Relaxed crystal structures

CoScS (F-43m), relaxed in r2SCAN:
{"group": "F-43m", "cell": {"a": 5.561}, "sites": [["Sc", "4a", 0, 0, 0], ["S", "4b", 0.5, 0.5, 0.5], ["Co", "4c", 0.25, 0.25, 0.25]]}
